Relaxed structures: I4/mcm Ba3SiO5(001) on F-43m BeSe(100)

1 cell of Ba3SiO5(001) on 4 of BeSe(100), with [010] along [01-1]; the film is strained by +0.5% and +0.5% in the plane and −0.4% along its normal. The learned potential PET-MAD placed the film on the substrate, for up to three pairs of terminations. DFT then relaxed up to 6 Å on each side of the interface, with the rest of the substrate held and the rest of the film rigid, and the same atoms of each slab alone.

The interface (24 Ba, 28 Be, 40 O, 28 Se and 8 Si atoms), relaxed in r2SCAN+rVV10:
128
Lattice="0 7.291 0 -7.291 0 0 0 0 57.6" pbc="T T F"
Se -5.472 -0.001 7.285
Se -1.826 3.645 7.285
Be -3.177 3.644 8.833
Be -0.479 3.645 8.835
Be -6.823 7.29 8.833
Be -4.125 7.29 8.835
Se -3.649 1.822 9.992
Se 0 1.821 9.99
Se -3.645 5.466 9.99
Se -0.004 5.468 9.992
Be -5.47 1.847 11.291
Be -1.824 1.795 11.287
Be -5.47 5.441 11.287
Be -1.825 5.493 11.291
Se -1.822 0 12.581
Se -5.468 3.645 12.581
Se -1.822 3.642 12.558
Se -5.468 7.287 12.558
Be -3.646 0 13.849
Be 0 0 13.849
Be -3.646 3.646 13.849
Be 0 3.646 13.849
Se -3.646 1.823 15.138
Se 0 1.823 15.138
Se -3.646 5.468 15.138
Se 0 5.468 15.138
Be -5.468 1.823 16.426
Be -1.823 1.823 16.426
Be -5.468 5.468 16.426
Be -1.823 5.468 16.426
Se -5.468 0 17.715
Se -1.823 0 17.715
Se -5.468 3.646 17.715
Se -1.823 3.646 17.715
Be -3.646 0 19.004
Be 0 0 19.004
Be -3.646 3.646 19.004
Be 0 3.646 19.004
Se -3.641 1.822 20.284
Se 0 1.823 20.31
Se -3.641 5.466 20.302
Se 0 5.467 20.283
Be -5.44 1.818 21.581
Be -1.846 1.825 21.59
Be -5.486 5.468 21.573
Be -1.799 5.462 21.584
Se -5.455 3.648 22.877
Se -1.826 3.648 22.906
Se -5.454 7.281 22.885
Se -1.826 7.284 22.889
Be -7.287 0.44 24.014
Be -7.268 3.181 24.015
Be -3.659 4.149 24.055
Be -3.636 6.791 24.052
Se -7.25 1.807 25.567
Se -3.686 5.473 25.648
Ba -1.445 3.741 28.053
O -7.184 5.407 28.325
Ba -5.963 0.101 28.358
O -0.722 1.539 29.541
O -4.21 6.45 29.895
O -2.487 4.31 30.203
O -5.718 2.539 30.416
Ba -3.251 1.713 30.882
Si -7.061 1.752 30.867
Ba -6.975 5.124 30.925
Si -3.395 5.469 30.907
O -6.597 0.365 31.617
O -2.431 6.394 31.882
O -0.612 2.605 32.011
O -4.405 4.724 31.991
O -3.457 1.767 33.602
Ba -5.725 3.1 33.638
Ba -2.107 4.092 33.639
Ba -4.796 6.751 33.635
Ba -1.096 0.401 33.67
O -7.072 5.347 33.81
O -6.159 0.826 35.496
O -0.728 2.686 35.496
O -4.374 4.472 35.496
O -2.514 6.332 35.496
Si -7.089 1.756 36.479
Ba -3.444 1.756 36.479
Ba -7.089 5.402 36.479
Si -3.444 5.402 36.479
O -0.728 0.826 37.462
O -6.159 2.686 37.462
O -2.514 4.472 37.462
O -4.374 6.332 37.462
Ba -5.762 0.429 39.279
O -3.444 1.756 39.279
Ba -1.126 3.084 39.279
Ba -4.771 4.074 39.279
O -7.089 5.402 39.279
Ba -2.116 6.729 39.279
O -0.728 0.826 41.096
O -6.159 2.686 41.096
O -2.514 4.472 41.096
O -4.374 6.332 41.096
Si -7.089 1.756 42.079
Ba -3.444 1.756 42.079
Ba -7.089 5.402 42.079
Si -3.444 5.402 42.079
O -6.159 0.826 43.062
O -0.728 2.686 43.062
O -4.374 4.472 43.062
O -2.514 6.332 43.062
Ba -1.126 0.428 44.879
O -3.444 1.756 44.879
Ba -5.762 3.084 44.879
Ba -2.116 4.074 44.879
O -7.089 5.402 44.879
Ba -4.771 6.729 44.879
O -6.109 0.885 46.674
O -0.779 2.611 46.668
O -4.315 4.426 46.67
O -2.574 6.384 46.684
Ba -3.441 1.759 47.547
Ba -7.089 5.404 47.61
Si -7.089 1.753 47.7
Si -3.443 5.397 47.679
O -0.679 0.687 48.581
O -6.204 2.826 48.566
O -2.445 4.554 48.661
O -4.437 6.221 48.68
O -3.455 1.746 50.313
Ba -4.611 3.686 50.26
Ba -2.285 7.109 50.264

The strained slab of I4/mcm Ba3SiO5(001) alone (24 Ba, 40 O and 8 Si atoms), relaxed in r2SCAN+rVV10:
72
Lattice="0 7.291 0 -7.291 0 0 0 0 35.84" pbc="T T F"
Ba -0.983 3.454 6.935
O -7.084 5.413 6.915
Ba -5.91 0.079 6.998
O -0.895 1.1 8.444
O -6.033 2.525 8.512
O -2.562 4.305 8.614
O -4.28 6.48 8.613
Si -7.108 1.763 9.483
Si -3.419 5.397 9.485
Ba -3.435 1.767 9.556
Ba -7.061 5.348 9.649
O -6.337 0.662 10.434
O -0.581 2.781 10.528
O -4.423 4.565 10.515
O -2.411 6.226 10.508
O -3.445 1.746 12.188
Ba -1.113 0.414 12.306
Ba -5.756 3.079 12.319
Ba -2.114 4.083 12.302
Ba -4.762 6.709 12.284
O -7.072 5.389 12.394
O -6.152 0.818 14.128
O -0.722 2.678 14.128
O -4.367 4.464 14.128
O -2.507 6.324 14.128
Si -7.083 1.748 15.111
Ba -3.437 1.748 15.111
Ba -7.083 5.394 15.111
Si -3.437 5.394 15.111
O -0.722 0.818 16.095
O -6.152 2.678 16.094
O -2.507 4.464 16.095
O -4.367 6.324 16.095
Ba -5.755 0.421 17.911
O -3.437 1.748 17.911
Ba -1.119 3.076 17.911
Ba -4.765 4.066 17.911
O -7.083 5.394 17.911
Ba -2.11 6.721 17.911
O -0.722 0.818 19.728
O -6.152 2.678 19.728
O -2.507 4.464 19.728
O -4.367 6.324 19.728
Si -7.083 1.748 20.711
Ba -3.437 1.748 20.711
Ba -7.083 5.394 20.711
Si -3.437 5.394 20.711
O -6.152 0.818 21.695
O -0.722 2.678 21.695
O -4.367 4.464 21.695
O -2.507 6.324 21.695
Ba -1.119 0.421 23.512
O -3.437 1.748 23.511
Ba -5.755 3.076 23.512
Ba -2.11 4.066 23.512
O -7.083 5.394 23.511
Ba -4.765 6.721 23.512
O -6.102 0.877 25.307
O -0.773 2.603 25.301
O -4.308 4.418 25.303
O -2.567 6.376 25.316
Ba -3.435 1.751 26.179
Ba -7.083 5.396 26.243
Si -7.082 1.745 26.332
Si -3.436 5.389 26.312
O -0.672 0.679 27.213
O -6.198 2.818 27.199
O -2.438 4.546 27.294
O -4.43 6.213 27.313
O -3.449 1.738 28.945
Ba -4.604 3.678 28.892
Ba -2.279 7.101 28.896
